Relaxed structures: Fm-3m Ag(111) on I4/mmm VNi3(112)

6 cells of Ag(111) on 2 of VNi3(112), with [1-21] along [1-10]; the film is strained by −0.1% and −1.5% in the plane and +0.7% along its normal. The learned potential PET-MAD placed the film on the substrate, for up to three pairs of terminations. DFT then relaxed up to 6 Å on each side of the interface, with the rest of the substrate held and the rest of the film rigid, and the same atoms of each slab alone.

The interface (Ag30Ni36V12), relaxed in r2SCAN+rVV10:
78
Lattice="0 4.9271 0 -8.6499 0 0 0 0 35.84" pbc="T T F"
Ni -7.011 0 6.973
Ni -2.686 0 6.973
Ni -4.854 1.215 6.996
Ni -0.529 1.215 6.996
Ni -4.854 3.714 6.997
Ni -0.528 3.714 6.997
V -6.992 2.464 7.057
V -2.667 2.464 7.057
V -5.609 0 8.942
V -1.284 0 8.942
Ni -7.754 1.237 9.002
Ni -3.429 1.237 9.002
Ni -5.59 2.464 8.973
Ni -1.265 2.464 8.973
Ni -7.754 3.687 9.002
Ni -3.429 3.687 9.002
Ni -8.521 0.001 11.006
Ni -4.196 0.001 11.006
Ni -6.351 1.23 10.999
Ni -2.026 1.23 10.999
V -8.514 2.463 11.02
V -4.189 2.463 11.02
Ni -6.351 3.695 10.999
Ni -2.026 3.695 10.999
V -2.806 0.003 13
Ni -4.965 1.233 13.026
Ni -0.641 1.229 13.017
Ni -7.123 2.462 13.015
Ni -2.797 2.462 13.015
Ni -4.965 3.696 13.016
Ni -0.64 3.692 13.026
V -7.13 4.921 13
Ni -1.405 0.007 15.048
Ni -7.895 1.221 15.023
Ni -3.565 1.234 15.05
Ni -7.89 3.687 15.05
Ni -3.57 3.7 15.024
Ni -5.73 4.915 15.048
V -1.372 2.445 15.085
V -5.698 2.477 15.085
Ni -6.453 1.261 16.952
Ni -2.128 3.659 16.954
V -4.329 4.916 17.002
V -0.007 4.925 17.002
Ni -2.156 1.208 17.08
Ni -8.627 2.433 17.088
Ni -4.304 2.484 17.088
Ni -6.481 3.711 17.08
Ag -6.564 1.191 19.44
Ag -3.669 1.228 19.39
Ag -0.8 1.244 19.377
Ag -7.994 3.672 19.392
Ag -5.123 3.658 19.379
Ag -2.24 3.714 19.445
Ag -8.017 0.431 21.762
Ag -5.114 0.424 21.768
Ag -2.235 0.442 21.773
Ag -6.563 2.893 21.787
Ag -3.687 2.896 21.779
Ag -0.793 2.899 21.784
Ag -8.005 2.099 24.146
Ag -5.122 2.099 24.146
Ag -2.239 2.099 24.146
Ag -6.564 4.563 24.146
Ag -3.681 4.563 24.146
Ag -0.797 4.563 24.146
Ag -6.563 1.278 26.512
Ag -3.679 1.278 26.512
Ag -0.796 1.278 26.512
Ag -8.004 3.741 26.512
Ag -5.121 3.741 26.512
Ag -2.238 3.741 26.512
Ag -8.004 0.463 28.889
Ag -5.121 0.463 28.889
Ag -2.238 0.463 28.889
Ag -6.563 2.927 28.889
Ag -3.679 2.927 28.889
Ag -0.796 2.927 28.889

The strained slab of Fm-3m Ag(111) alone (Ag30), relaxed in r2SCAN+rVV10:
30
Lattice="0 4.9271 0 -8.6499 0 0 0 0 23.04" pbc="T T F"
Ag -6.569 1.193 6.791
Ag -3.685 1.193 6.79
Ag -0.802 1.193 6.791
Ag -8.01 3.656 6.791
Ag -5.127 3.656 6.791
Ag -2.244 3.657 6.791
Ag -8.009 0.399 9.153
Ag -5.125 0.399 9.152
Ag -2.242 0.398 9.153
Ag -6.567 2.862 9.154
Ag -3.684 2.862 9.153
Ag -0.801 2.862 9.153
Ag -8.009 2.074 11.523
Ag -5.125 2.074 11.523
Ag -2.242 2.074 11.523
Ag -6.567 4.538 11.523
Ag -3.684 4.538 11.523
Ag -0.801 4.538 11.523
Ag -6.566 1.253 13.889
Ag -3.683 1.253 13.889
Ag -0.799 1.253 13.889
Ag -8.008 3.716 13.889
Ag -5.124 3.716 13.889
Ag -2.241 3.716 13.889
Ag -8.008 0.438 16.266
Ag -5.124 0.438 16.266
Ag -2.241 0.438 16.266
Ag -6.566 2.902 16.266
Ag -3.683 2.902 16.266
Ag -0.799 2.902 16.266
